Relaxed structures from a DFT study of the reaction O-H* + GaEt3 → O-GaEt2* + C2H6 (first ligand exchange) on hydroxylated β-Ga2O3(010), with 5.8 terminal OH and 5.8 bridging OH per nm²

They can include metastable forms and reference structures, such as a clean host or a free molecule. Learned potentials proposed many of the starting structures, and made any amorphous part.

A slab (Ga48H32O88), relaxed in r2SCAN+rVV10 with the first 64 atoms held:
168
Lattice="11.595 0 0 -2.9132 11.8541 0 0 0 27.5" pbc="T T F"
H 0.086 2.013 6
H 5.876 2.017 6.003
H 3.481 5.823 6.08
H 9.279 5.826 6.08
H 0.776 6.104 6.14
H 6.575 6.106 6.142
H 3.143 9.469 6.338
H 8.938 9.467 6.337
O 2.661 6.245 6.365
O 8.458 6.245 6.366
O -0.102 5.953 6.536
O 5.697 5.956 6.537
O 2.764 10.25 6.752
O 8.56 10.249 6.751
O -0.211 1.915 6.909
O 5.583 1.913 6.912
H -0.789 7.461 7.334
H 5.008 7.463 7.335
H 4.661 0.448 7.402
H 10.461 0.448 7.402
H -1.98 11.414 7.382
H 3.818 11.414 7.382
H 4.384 3.201 7.571
H 10.173 3.206 7.567
Ga 0.117 4.928 8.009
Ga 5.914 4.929 8.009
Ga 2.827 6.977 7.999
Ga 8.624 6.977 8
O 1.466 0.061 8.066
O 7.263 0.061 8.067
O -1.32 7.886 8.054
O 4.477 7.888 8.054
O 1.3 11.826 8.139
O 7.098 11.827 8.137
O 1.547 3.789 8.156
O 7.344 3.789 8.156
O 4.306 3.982 8.152
O 10.102 3.982 8.155
O 1.374 8.075 8.207
O 7.172 8.075 8.207
Ga 1.709 9.922 8.244
Ga 7.506 9.922 8.243
Ga 1.116 1.959 8.26
Ga 6.912 1.959 8.261
Ga 2.921 4.041 9.534
Ga 8.717 4.042 9.535
Ga 4.236 1.048 9.645
Ga 10.034 1.049 9.644
O 2.686 2.036 9.598
O 8.483 2.036 9.598
O 0.06 5.902 9.586
O 5.857 5.903 9.587
O 2.857 5.961 9.554
O 8.654 5.961 9.555
Ga -0.029 7.827 9.558
Ga 5.768 7.827 9.558
O 0.17 9.835 9.603
O 5.967 9.835 9.604
Ga -1.381 10.825 9.586
Ga 4.416 10.825 9.586
O 2.834 9.941 9.747
O 8.632 9.941 9.747
O 0.026 1.931 9.768
O 5.823 1.93 9.769
O 4.15 3.978 11.047
O 9.947 3.978 11.047
O -1.294 7.88 11.039
O 4.504 7.88 11.039
O 1.541 3.847 11.133
O 7.339 3.847 11.133
Ga -0.035 4.837 11.068
Ga 5.762 4.838 11.068
Ga 2.897 7.002 11.073
Ga 8.694 7.003 11.074
O 1.33 8.014 11.139
O 7.128 8.015 11.139
O 4.275 0.048 11.189
O 10.073 0.048 11.188
Ga 1.33 1.868 11.22
Ga 7.127 1.868 11.221
Ga 1.55 9.992 11.213
Ga 7.347 9.993 11.213
O -1.402 11.813 11.157
O 4.396 11.813 11.158
Ga 2.984 4.042 12.561
Ga 8.781 4.042 12.561
O 0.048 5.903 12.568
O 5.846 5.903 12.568
O 2.814 5.959 12.592
O 8.611 5.959 12.592
Ga -0.127 7.819 12.564
Ga 5.67 7.819 12.564
O 0.09 9.799 12.648
O 5.887 9.8 12.648
Ga 4.354 1.064 12.733
Ga 10.151 1.064 12.732
O 0.173 1.923 12.743
O 5.97 1.922 12.743
O 2.776 2.06 12.659
O 8.574 2.06 12.659
O 2.707 9.941 12.747
O 8.504 9.941 12.747
Ga -1.478 10.813 12.714
Ga 4.319 10.814 12.715
O 4.293 4.008 14
O 10.09 4.008 14
O -1.416 7.843 14.019
O 4.382 7.843 14.019
Ga 0.083 4.893 14.086
Ga 5.88 4.893 14.086
Ga 2.798 6.956 14.137
Ga 8.596 6.955 14.138
O 1.638 3.91 14.17
O 7.436 3.91 14.169
O 1.244 7.944 14.162
O 7.042 7.944 14.162
Ga 1.442 9.958 14.233
Ga 7.24 9.958 14.232
O 4.263 0.032 14.253
O 10.06 0.032 14.253
Ga 1.409 1.896 14.259
Ga 7.207 1.896 14.26
O -1.437 11.827 14.265
O 4.36 11.828 14.266
Ga 3.212 3.994 15.515
Ga 9.009 3.994 15.515
Ga -0.3 7.848 15.529
Ga 5.498 7.848 15.529
O 0.019 1.967 15.642
O 5.817 1.967 15.643
O 2.781 2.166 15.635
O 8.579 2.166 15.635
O 0.108 5.951 15.609
O 5.905 5.951 15.61
O 0.038 9.694 15.583
O 5.836 9.694 15.583
O 2.858 5.887 15.677
O 8.656 5.887 15.677
O 2.736 9.891 15.743
O 8.534 9.891 15.742
Ga 4.207 1.023 15.82
Ga 10.005 1.023 15.819
Ga -1.409 10.798 15.81
Ga 4.388 10.798 15.81
H -0.042 2.747 16.224
H 5.756 2.747 16.226
H -0.347 5.464 16.337
H 5.449 5.464 16.337
H 3.391 6.397 16.358
H 9.188 6.397 16.359
H 2.203 10.31 16.461
H 8 10.31 16.46
O 4.535 4.043 16.868
O 10.334 4.043 16.867
O -1.357 7.515 17.02
O 4.441 7.516 17.02
O 1.518 11.846 17.283
O 7.316 11.845 17.283
H -1.748 8.295 17.424
H 4.05 8.296 17.425
O -1.244 11.532 17.442
O 4.555 11.531 17.442
H 0.845 0.089 17.73
H 6.644 0.089 17.731
H 0.644 11.689 17.683
H 6.442 11.689 17.682
H 4.233 4.023 17.78
H 10.033 4.02 17.779

A slab (C6Ga49H47O88), relaxed in r2SCAN+rVV10 with the first 64 atoms held:
190
Lattice="11.595 0 0 -2.9132 11.8541 0 0 0 27.5" pbc="T T F"
H 0.086 2.013 6
H 5.876 2.017 6.003
H 3.481 5.823 6.08
H 9.279 5.826 6.08
H 0.776 6.104 6.14
H 6.575 6.106 6.142
H 3.143 9.469 6.338
H 8.938 9.467 6.337
O 2.661 6.245 6.365
O 8.458 6.245 6.366
O -0.102 5.953 6.536
O 5.697 5.956 6.537
O 2.764 10.25 6.752
O 8.56 10.249 6.751
O -0.211 1.915 6.909
O 5.583 1.913 6.912
H -0.789 7.461 7.334
H 5.008 7.463 7.335
H 4.661 0.448 7.402
H 10.461 0.448 7.402
H -1.98 11.414 7.382
H 3.818 11.414 7.382
H 4.384 3.201 7.571
H 10.173 3.206 7.567
Ga 0.117 4.928 8.009
Ga 5.914 4.929 8.009
Ga 2.827 6.977 7.999
Ga 8.624 6.977 8
O 1.466 0.061 8.066
O 7.263 0.061 8.067
O -1.32 7.886 8.054
O 4.477 7.888 8.054
O 1.3 11.826 8.139
O 7.098 11.827 8.137
O 1.547 3.789 8.156
O 7.344 3.789 8.156
O 4.306 3.982 8.152
O 10.102 3.982 8.155
O 1.374 8.075 8.207
O 7.172 8.075 8.207
Ga 1.709 9.922 8.244
Ga 7.506 9.922 8.243
Ga 1.116 1.959 8.26
Ga 6.912 1.959 8.261
Ga 2.921 4.041 9.534
Ga 8.717 4.042 9.535
Ga 4.236 1.048 9.645
Ga 10.034 1.049 9.644
O 2.686 2.036 9.598
O 8.483 2.036 9.598
O 0.06 5.902 9.586
O 5.857 5.903 9.587
O 2.857 5.961 9.554
O 8.654 5.961 9.555
Ga -0.029 7.827 9.558
Ga 5.768 7.827 9.558
O 0.17 9.835 9.603
O 5.967 9.835 9.604
Ga -1.381 10.825 9.586
Ga 4.416 10.825 9.586
O 2.834 9.941 9.747
O 8.632 9.941 9.747
O 0.026 1.931 9.768
O 5.823 1.93 9.769
O -1.289 7.877 11.041
O 4.509 7.881 11.042
O 1.54 3.848 11.133
O 7.338 3.849 11.135
O 4.148 3.981 11.052
O 9.945 3.979 11.054
Ga -0.038 4.84 11.073
Ga 5.762 4.84 11.074
Ga 2.902 7.007 11.065
Ga 8.697 7.004 11.069
O 1.333 8.011 11.137
O 7.128 8.013 11.136
O 10.075 0.05 11.189
O 4.275 0.051 11.19
Ga 1.326 1.872 11.217
Ga 7.126 1.872 11.222
Ga 1.548 9.994 11.214
Ga 7.345 9.992 11.212
O -1.405 11.817 11.154
O 4.396 11.817 11.156
Ga 2.979 4.05 12.566
Ga 8.78 4.046 12.574
O 0.043 5.889 12.583
O 5.843 5.895 12.581
O 2.808 5.965 12.582
O 8.606 5.961 12.584
Ga -0.115 7.81 12.562
Ga 5.68 7.815 12.566
O 0.094 9.796 12.638
O 5.889 9.803 12.645
Ga 4.356 1.068 12.733
Ga 10.147 1.062 12.735
O 0.164 1.937 12.746
O 5.971 1.929 12.748
O 2.776 2.064 12.656
O 8.573 2.064 12.659
O 2.708 9.943 12.745
O 8.503 9.934 12.743
Ga -1.477 10.799 12.699
Ga 4.32 10.813 12.71
O 4.267 4.036 14.021
O 10.06 4.019 14.037
O -1.405 7.83 14.01
O 4.384 7.84 14.015
Ga 0.058 4.866 14.106
Ga 5.872 4.89 14.108
Ga 2.798 6.976 14.11
Ga 8.588 6.971 14.118
O 7.03 7.948 14.149
Ga 1.421 1.882 14.233
O 1.636 3.915 14.176
O 7.425 3.908 14.188
O 1.252 7.968 14.157
Ga 1.447 9.973 14.235
Ga 7.234 9.963 14.232
O -1.423 11.818 14.239
O 4.275 0.043 14.256
O 10.073 0.042 14.261
Ga 7.224 1.888 14.258
O 4.37 11.822 14.259
Ga 3.19 3.979 15.536
Ga 5.486 7.845 15.535
Ga -0.318 7.872 15.524
O 0.054 1.999 15.648
O 5.826 1.965 15.637
O 2.775 2.145 15.621
O 8.6 2.155 15.62
Ga 8.963 4.006 15.56
O 0.155 5.945 15.637
O 8.651 5.924 15.646
O 5.883 5.953 15.631
O 0.035 9.71 15.574
O 5.833 9.683 15.586
O 2.759 5.922 15.696
O 2.735 9.91 15.75
O 8.537 9.88 15.728
Ga 4.215 1.029 15.829
Ga 10.035 1.045 15.835
Ga -1.419 10.807 15.795
Ga 4.395 10.804 15.812
H 1.095 5.901 15.93
H 5.916 2.633 16.335
H 5.421 5.464 16.358
H 3.33 6.449 16.361
H 9.152 6.43 16.351
H 8.002 10.307 16.443
H 0.506 2.101 16.498
H 2.204 10.34 16.466
O 4.456 4.097 16.896
H -1.046 4.909 17.027
O -1.348 7.519 17.008
O 4.35 7.507 16.975
O 10.008 4.108 17.096
O 1.521 11.841 17.284
O 7.369 11.811 17.257
H 3.962 8.28 17.396
O 4.615 11.525 17.438
O -1.262 11.625 17.387
H 1.098 3.878 17.511
H -1.709 8.275 17.48
H 7.288 3.61 17.628
H 0.654 11.697 17.701
H 6.503 11.668 17.682
H 6.749 0.137 17.763
H 4.123 4.126 17.797
H -2.122 11.806 17.79
H 2.265 2.916 18.434
C 1.343 3.506 18.52
H 0.045 1.761 18.572
H 6.257 2.554 18.593
C 7.112 3.241 18.649
H 8.363 6.289 18.699
H 8.536 1.627 18.754
C 0.184 2.703 19.117
Ga 10.025 3.665 19.128
H 1.563 4.393 19.121
C 8.359 2.588 19.244
H 6.788 4.111 19.224
H -0.727 6.07 19.259
C 8.77 6.305 19.715
C 10.087 5.532 19.811
H 8.875 7.357 20.006
H 0.449 2.402 20.136
H 8.17 2.35 20.297
H 8.007 5.872 20.367
H -1.166 5.511 20.852

A slab (C6Ga49H47O88), relaxed in r2SCAN+rVV10 with the first 64 atoms held:
190
Lattice="11.595 0 0 -2.9132 11.8541 0 0 0 27.5" pbc="T T F"
H 0.086 2.013 6
H 5.876 2.017 6.003
H 3.481 5.823 6.08
H 9.279 5.826 6.08
H 0.776 6.104 6.14
H 6.575 6.106 6.142
H 3.143 9.469 6.338
H 8.938 9.467 6.337
O 2.661 6.245 6.365
O 8.458 6.245 6.366
O -0.102 5.953 6.536
O 5.697 5.956 6.537
O 2.764 10.25 6.752
O 8.56 10.249 6.751
O -0.211 1.915 6.909
O 5.583 1.913 6.912
H -0.789 7.461 7.334
H 5.008 7.463 7.335
H 4.661 0.448 7.402
H 10.461 0.448 7.402
H -1.98 11.414 7.382
H 3.818 11.414 7.382
H 4.384 3.201 7.571
H 10.173 3.206 7.567
Ga 0.117 4.928 8.009
Ga 5.914 4.929 8.009
Ga 2.827 6.977 7.999
Ga 8.624 6.977 8
O 1.466 0.061 8.066
O 7.263 0.061 8.067
O -1.32 7.886 8.054
O 4.477 7.888 8.054
O 1.3 11.826 8.139
O 7.098 11.827 8.137
O 1.547 3.789 8.156
O 7.344 3.789 8.156
O 4.306 3.982 8.152
O 10.102 3.982 8.155
O 1.374 8.075 8.207
O 7.172 8.075 8.207
Ga 1.709 9.922 8.244
Ga 7.506 9.922 8.243
Ga 1.116 1.959 8.26
Ga 6.912 1.959 8.261
Ga 2.921 4.041 9.534
Ga 8.717 4.042 9.535
Ga 4.236 1.048 9.645
Ga 10.034 1.049 9.644
O 2.686 2.036 9.598
O 8.483 2.036 9.598
O 0.06 5.902 9.586
O 5.857 5.903 9.587
O 2.857 5.961 9.554
O 8.654 5.961 9.555
Ga -0.029 7.827 9.558
Ga 5.768 7.827 9.558
O 0.17 9.835 9.603
O 5.967 9.835 9.604
Ga -1.381 10.825 9.586
Ga 4.416 10.825 9.586
O 2.834 9.941 9.747
O 8.632 9.941 9.747
O 0.026 1.931 9.768
O 5.823 1.93 9.769
O 4.148 3.982 11.05
O 9.949 3.977 11.049
O -1.293 7.879 11.039
O 4.506 7.877 11.041
O 7.341 3.846 11.136
O 1.54 3.85 11.135
Ga -0.036 4.843 11.074
Ga 5.764 4.837 11.07
Ga 2.898 7.002 11.073
Ga 8.696 6.999 11.076
O 1.331 8.014 11.139
O 7.128 8.009 11.139
O 4.275 0.05 11.189
O 10.075 0.047 11.186
Ga 1.327 1.875 11.217
Ga 7.126 1.869 11.222
Ga 1.551 9.994 11.213
Ga 7.344 9.988 11.209
O -1.405 11.82 11.15
O 4.397 11.814 11.157
Ga 8.789 4.036 12.567
Ga 2.983 4.051 12.567
O 0.043 5.902 12.58
O 5.847 5.893 12.575
O 2.808 5.966 12.596
O 8.617 5.953 12.594
Ga -0.124 7.819 12.562
Ga 5.672 7.811 12.568
O 0.094 9.803 12.643
O 5.89 9.798 12.643
Ga 4.355 1.071 12.73
Ga 10.148 1.058 12.73
O 0.163 1.932 12.75
O 5.973 1.924 12.748
O 2.773 2.063 12.651
O 8.574 2.055 12.658
O 2.708 9.943 12.746
O 8.505 9.937 12.739
Ga -1.478 10.807 12.695
Ga 4.322 10.811 12.712
O 4.278 4.001 14.01
O 10.091 3.986 14.013
O 4.384 7.848 14.019
O -1.418 7.864 14.006
Ga 0.071 4.893 14.105
Ga 5.87 4.877 14.094
Ga 2.796 6.969 14.14
Ga 8.602 6.957 14.134
Ga 1.418 1.905 14.232
O 1.626 3.909 14.172
O 7.434 3.898 14.184
O 7.045 7.94 14.153
O 1.242 7.963 14.164
Ga 7.238 9.945 14.223
Ga 1.442 9.971 14.23
O -1.426 11.831 14.232
O 4.272 0.04 14.251
O 10.078 0.025 14.25
Ga 7.221 1.888 14.265
O 4.371 11.822 14.265
Ga 3.192 3.999 15.538
Ga 8.987 4.002 15.531
Ga 5.498 7.84 15.534
Ga -0.309 7.871 15.52
O 2.78 2.156 15.615
O 8.625 2.152 15.624
O 0.111 5.983 15.608
O 5.911 5.95 15.602
O 0.03 9.719 15.599
O 5.838 9.685 15.574
O 5.848 1.954 15.662
O 2.861 5.896 15.668
O 8.671 5.891 15.666
O 2.729 9.897 15.737
O 8.539 9.874 15.744
Ga 4.223 1.039 15.814
Ga 10.028 0.997 15.828
O 0.092 1.94 15.778
Ga -1.426 10.811 15.775
Ga 4.39 10.787 15.807
H 5.776 2.741 16.238
H -0.333 5.511 16.348
H 5.482 5.459 16.342
H 3.374 6.398 16.367
H 9.187 6.409 16.358
H 7.982 10.315 16.439
H 0.667 1.524 16.465
H 2.198 10.297 16.465
H -0.679 3.368 16.743
O 4.547 4.011 16.844
O 10.286 4.092 16.914
O -1.398 7.548 16.985
O 4.452 7.508 17.027
O 7.317 11.746 17.247
O 1.488 -0.001 17.268
H -1.863 8.311 17.338
O 1.483 11.85 17.276
O 4.579 11.5 17.442
H 1.424 4.224 17.487
H 7.508 4.32 17.522
H 4.119 8.278 17.497
H 6.705 0.112 17.747
H 6.447 11.633 17.676
H 0.622 11.744 17.707
H 4.257 4.02 17.761
H -2.243 11.723 17.771
C 1.604 4.534 18.529
H 2.545 5.099 18.536
H 0.341 6.299 18.524
C 7.345 4.625 18.568
H 6.457 5.265 18.55
H 8.682 6.318 18.723
H 8.56 1.724 18.778
H 11.11 1.94 18.897
Ga 10.294 4.367 19.013
H 1.757 3.614 19.1
H 7.09 3.71 19.108
C 0.431 5.355 19.07
C 8.56 5.327 19.173
C 10.444 2.469 19.592
C 9.121 1.714 19.717
H 9.253 0.663 19.997
H 0.642 5.631 20.109
H 8.367 5.512 20.236
H 8.478 2.171 20.474
H 10.974 2.456 20.552

A slab (C6Ga49H47O88), relaxed in r2SCAN+rVV10 with the first 64 atoms held:
190
Lattice="11.595 0 0 -2.9132 11.8541 0 0 0 27.5" pbc="T T F"
H 0.086 2.013 6
H 5.876 2.017 6.003
H 3.481 5.823 6.08
H 9.279 5.826 6.08
H 0.776 6.104 6.14
H 6.575 6.106 6.142
H 3.143 9.469 6.338
H 8.938 9.467 6.337
O 2.661 6.245 6.365
O 8.458 6.245 6.366
O -0.102 5.953 6.536
O 5.697 5.956 6.537
O 2.764 10.25 6.752
O 8.56 10.249 6.75
O -0.211 1.915 6.909
O 5.583 1.913 6.912
H -0.789 7.461 7.334
H 5.008 7.463 7.335
H 4.661 0.448 7.402
H 10.461 0.448 7.402
H -1.98 11.414 7.382
H 3.818 11.414 7.382
H 4.384 3.201 7.571
H 10.173 3.206 7.567
Ga 0.117 4.928 8.009
Ga 5.914 4.929 8.009
Ga 2.827 6.977 7.999
Ga 8.624 6.977 8
O 1.466 0.061 8.066
O 7.263 0.061 8.067
O -1.32 7.886 8.054
O 4.477 7.888 8.054
O 1.3 11.826 8.139
O 7.098 11.827 8.137
O 1.547 3.789 8.156
O 7.344 3.789 8.156
O 4.306 3.982 8.152
O 10.102 3.982 8.155
O 1.374 8.075 8.207
O 7.172 8.075 8.207
Ga 1.709 9.922 8.244
Ga 7.506 9.922 8.243
Ga 1.116 1.959 8.26
Ga 6.912 1.959 8.261
Ga 2.921 4.041 9.534
Ga 8.717 4.042 9.535
Ga 4.236 1.048 9.645
Ga 10.034 1.049 9.644
O 2.686 2.036 9.598
O 8.483 2.036 9.598
O 0.06 5.902 9.586
O 5.857 5.903 9.587
O 2.857 5.961 9.554
O 8.654 5.961 9.555
Ga -0.029 7.827 9.558
Ga 5.768 7.827 9.558
O 0.17 9.835 9.603
O 5.967 9.835 9.604
Ga -1.381 10.825 9.586
Ga 4.416 10.825 9.586
O 2.834 9.941 9.747
O 8.632 9.941 9.747
O 0.026 1.931 9.768
O 5.823 1.93 9.769
O -1.29 7.876 11.042
O 4.509 7.881 11.042
O 1.541 3.849 11.131
O 7.339 3.847 11.136
O 4.148 3.982 11.051
O 9.945 3.978 11.054
Ga -0.038 4.839 11.071
Ga 5.763 4.837 11.07
Ga 2.902 7.006 11.067
Ga 8.697 7 11.073
O 1.332 8.011 11.138
O 7.129 8.013 11.136
O 4.275 0.05 11.19
O 10.075 0.049 11.189
Ga 1.326 1.872 11.216
Ga 7.126 1.871 11.223
Ga 1.55 9.993 11.215
Ga 7.347 9.992 11.212
O -1.403 11.818 11.152
O 4.395 11.816 11.157
Ga 8.782 4.041 12.577
Ga 2.98 4.051 12.564
O 0.041 5.889 12.58
O 5.845 5.897 12.573
O 2.808 5.966 12.586
O 8.61 5.957 12.59
Ga -0.116 7.809 12.563
Ga 5.681 7.817 12.566
O 0.096 9.795 12.64
O 5.889 9.804 12.646
Ga 4.357 1.068 12.732
Ga 10.147 1.061 12.735
O 0.163 1.94 12.742
O 5.971 1.929 12.75
O 2.777 2.065 12.655
O 8.572 2.061 12.658
O 2.708 9.943 12.747
O 8.505 9.935 12.742
Ga -1.475 10.799 12.696
Ga 4.32 10.814 12.714
O 4.275 4.034 14.016
O 10.067 4 14.038
O -1.402 7.832 14.012
O 4.385 7.838 14.016
Ga 0.06 4.86 14.098
Ga 5.878 4.892 14.097
Ga 2.799 6.972 14.118
Ga 8.593 6.969 14.124
O 7.037 7.948 14.146
Ga 1.422 1.888 14.226
O 1.641 3.916 14.168
O 7.427 3.906 14.192
O 1.252 7.966 14.166
Ga 1.446 9.973 14.237
Ga 7.236 9.965 14.231
O -1.417 11.822 14.231
O 4.274 0.043 14.256
O 10.075 0.043 14.263
Ga 7.217 1.887 14.265
O 4.363 11.822 14.266
Ga 3.201 3.983 15.533
Ga 5.49 7.848 15.534
Ga -0.314 7.871 15.526
O 8.597 2.147 15.619
O 2.776 2.154 15.629
Ga 8.97 3.994 15.564
O 0.143 5.935 15.628
O 8.682 5.914 15.647
O 5.898 5.963 15.611
O 0.029 9.715 15.579
O 5.835 9.683 15.582
O 0.079 1.991 15.666
O 5.825 1.964 15.657
O 2.769 5.91 15.703
O 2.733 9.909 15.749
O 8.541 9.873 15.728
Ga 4.213 1.026 15.829
Ga 10.044 1.053 15.836
Ga -1.423 10.815 15.788
Ga 4.396 10.802 15.818
H 1.068 5.875 15.955
H 5.804 2.721 16.269
H 5.463 5.472 16.351
H 3.337 6.438 16.369
H 9.181 6.408 16.359
H 8 10.304 16.438
H 0.597 1.893 16.48
H 2.201 10.327 16.47
O 4.509 4.066 16.87
H -0.958 4.767 17.001
O -1.322 7.523 17.026
O 4.362 7.497 16.976
O 10.018 4.027 17.101
O 7.377 11.799 17.243
O -1.34 11.723 17.343
O 1.488 11.828 17.279
H 3.995 8.262 17.428
H -1.706 8.29 17.46
O 4.619 11.499 17.451
H 1.092 4.067 17.641
H 7.374 5.079 17.705
H 0.624 11.706 17.705
H 6.52 11.692 17.696
H -2.219 11.773 17.75
H 6.77 0.136 17.777
H 4.211 4.119 17.782
H 0.764 5.651 18.356
H 8.177 1.997 18.579
C 1.088 4.63 18.588
C 7.255 5.231 18.784
H 2.13 4.698 18.928
H 6.571 6.081 18.895
H 9.081 6.357 19.109
Ga 9.811 3.878 19.179
H 6.743 4.346 19.172
H 9.598 1.319 19.343
C 8.879 2.14 19.41
C 8.607 5.439 19.471
C 0.172 3.963 19.617
H 0.523 2.943 19.805
H 8.455 5.583 20.546
H 0.276 4.493 20.571
C 8.132 2.06 20.745
H 7.589 1.118 20.87
H 7.405 2.869 20.853
H 8.819 2.144 21.592

A slab (C6Ga49H47O88), relaxed in r2SCAN+rVV10 with the first 64 atoms held:
190
Lattice="11.595 0 0 -2.9132 11.8541 0 0 0 27.5" pbc="T T F"
H 0.086 2.013 6
H 5.876 2.017 6.003
H 3.481 5.823 6.08
H 9.279 5.826 6.08
H 0.776 6.104 6.14
H 6.575 6.106 6.142
H 3.143 9.469 6.338
H 8.938 9.467 6.337
O 2.661 6.245 6.366
O 8.458 6.245 6.366
O -0.102 5.953 6.536
O 5.697 5.956 6.538
O 2.764 10.25 6.752
O 8.56 10.249 6.75
O -0.211 1.915 6.909
O 5.583 1.913 6.912
H -0.789 7.461 7.334
H 5.008 7.463 7.335
H 4.661 0.448 7.402
H 10.461 0.448 7.402
H -1.98 11.414 7.382
H 3.818 11.414 7.382
H 4.384 3.201 7.571
H 10.173 3.206 7.567
Ga 0.117 4.928 8.009
Ga 5.914 4.929 8.009
Ga 2.827 6.977 7.999
Ga 8.624 6.977 8
O 1.466 0.061 8.066
O 7.262 0.062 8.067
O -1.32 7.886 8.054
O 4.476 7.888 8.054
O 1.3 11.826 8.138
O 7.098 11.827 8.137
O 1.547 3.789 8.156
O 7.344 3.789 8.156
O 4.306 3.982 8.152
O 10.102 3.982 8.155
O 1.374 8.075 8.206
O 7.172 8.075 8.206
Ga 1.709 9.922 8.244
Ga 7.506 9.922 8.244
Ga 1.116 1.959 8.26
Ga 6.912 1.959 8.261
Ga 2.921 4.041 9.534
Ga 8.717 4.042 9.535
Ga 4.236 1.048 9.644
Ga 10.034 1.049 9.644
O 2.686 2.036 9.598
O 8.483 2.036 9.598
O 0.06 5.902 9.586
O 5.857 5.903 9.587
O 2.857 5.961 9.554
O 8.654 5.961 9.554
Ga -0.03 7.827 9.558
Ga 5.768 7.827 9.558
O 0.17 9.834 9.603
O 5.967 9.835 9.604
Ga -1.381 10.825 9.586
Ga 4.416 10.825 9.586
O 2.834 9.941 9.747
O 8.632 9.941 9.747
O 0.026 1.931 9.768
O 5.823 1.93 9.769
O 4.149 3.982 11.049
O 9.949 3.98 11.05
O -1.293 7.879 11.039
O 4.507 7.877 11.042
O 7.341 3.847 11.136
O 1.541 3.851 11.133
Ga -0.035 4.843 11.073
Ga 5.764 4.838 11.071
Ga 2.898 7.002 11.073
Ga 8.696 6.998 11.077
O 1.331 8.014 11.138
O 7.127 8.008 11.139
O -1.404 11.819 11.15
O 4.275 0.049 11.188
O 10.075 0.046 11.187
Ga 1.329 1.874 11.216
Ga 7.127 1.87 11.221
Ga 1.551 9.993 11.213
Ga 7.344 9.987 11.209
O 4.398 11.814 11.157
O 2.775 2.063 12.646
Ga 8.789 4.039 12.569
Ga 2.985 4.052 12.566
O 0.044 5.903 12.578
O 5.846 5.892 12.579
O 2.809 5.967 12.596
O 8.617 5.955 12.598
Ga -0.125 7.82 12.562
Ga 5.672 7.809 12.569
O 0.095 9.802 12.643
O 5.89 9.796 12.645
Ga 4.357 1.07 12.729
Ga 10.149 1.057 12.731
O 0.163 1.933 12.747
O 5.975 1.925 12.747
O 8.576 2.057 12.656
O 2.709 9.942 12.746
O 8.504 9.934 12.738
Ga -1.479 10.803 12.692
Ga 4.323 10.81 12.711
O 4.277 4.004 14.012
O 10.09 3.993 14.017
O 4.384 7.847 14.021
O -1.418 7.86 14.008
Ga 0.073 4.895 14.103
Ga 5.87 4.878 14.1
Ga 2.796 6.967 14.141
Ga 8.601 6.957 14.142
Ga 1.422 1.901 14.224
O 1.627 3.909 14.167
O 7.435 3.901 14.185
O 7.043 7.938 14.159
O 1.243 7.964 14.164
Ga 7.238 9.946 14.223
Ga 1.447 9.972 14.233
O -1.424 11.828 14.228
O 4.277 0.041 14.251
O 10.081 0.026 14.253
Ga 7.229 1.888 14.258
O 4.375 11.823 14.262
Ga 3.183 3.998 15.533
Ga 8.987 4.004 15.536
Ga 5.497 7.84 15.537
Ga -0.304 7.871 15.518
O 2.783 2.151 15.599
O 8.636 2.152 15.612
O 5.899 5.944 15.615
O 0.105 5.978 15.609
O 0.037 9.718 15.598
O 5.841 9.687 15.578
O 5.852 1.957 15.656
O 2.841 5.898 15.672
O 8.654 5.891 15.679
O 2.735 9.907 15.744
O 8.541 9.878 15.736
Ga 4.227 1.043 15.813
Ga 10.039 1.001 15.829
O 0.095 1.953 15.763
Ga -1.421 10.808 15.771
Ga 4.396 10.794 15.807
H 5.834 2.713 16.27
H -0.363 5.513 16.341
H 5.445 5.456 16.345
H 3.364 6.398 16.365
H 9.171 6.41 16.368
H 7.991 10.304 16.441
H 0.671 1.571 16.465
H 2.203 10.314 16.469
H -0.663 3.417 16.719
O 4.502 4.043 16.865
O 10.287 4.118 16.926
O -1.394 7.536 16.973
O 4.437 7.519 17.022
O 4.404 0.01 17.281
O -1.397 11.833 17.271
O 7.334 11.781 17.271
H -1.766 8.288 17.44
O 4.606 11.517 17.438
H 1.333 3.866 17.494
H 7.436 3.89 17.494
H 4.09 8.293 17.474
H 6.754 0.165 17.74
H 6.453 11.644 17.671
H 0.626 11.749 17.703
H 4.189 4.056 17.774
H -2.221 11.726 17.769
H 8.643 1.864 18.537
H 2.383 2.852 18.485
H 6.378 2.907 18.489
C 1.529 3.538 18.528
C 7.277 3.532 18.526
H 0.135 1.891 18.723
H 0.285 6.544 18.874
Ga 10.161 3.878 19.047
C 8.492 2.799 19.084
H 1.832 4.435 19.073
H 7.032 4.427 19.105
H 9.35 6.295 19.083
C 0.298 2.883 19.162
C 10.041 5.735 19.721
C -0.224 6.48 19.84
H 8.287 2.507 20.12
H 0.509 2.688 20.219
H -0.344 7.506 20.204
H 0.455 5.972 20.531
H 9.555 5.685 20.704
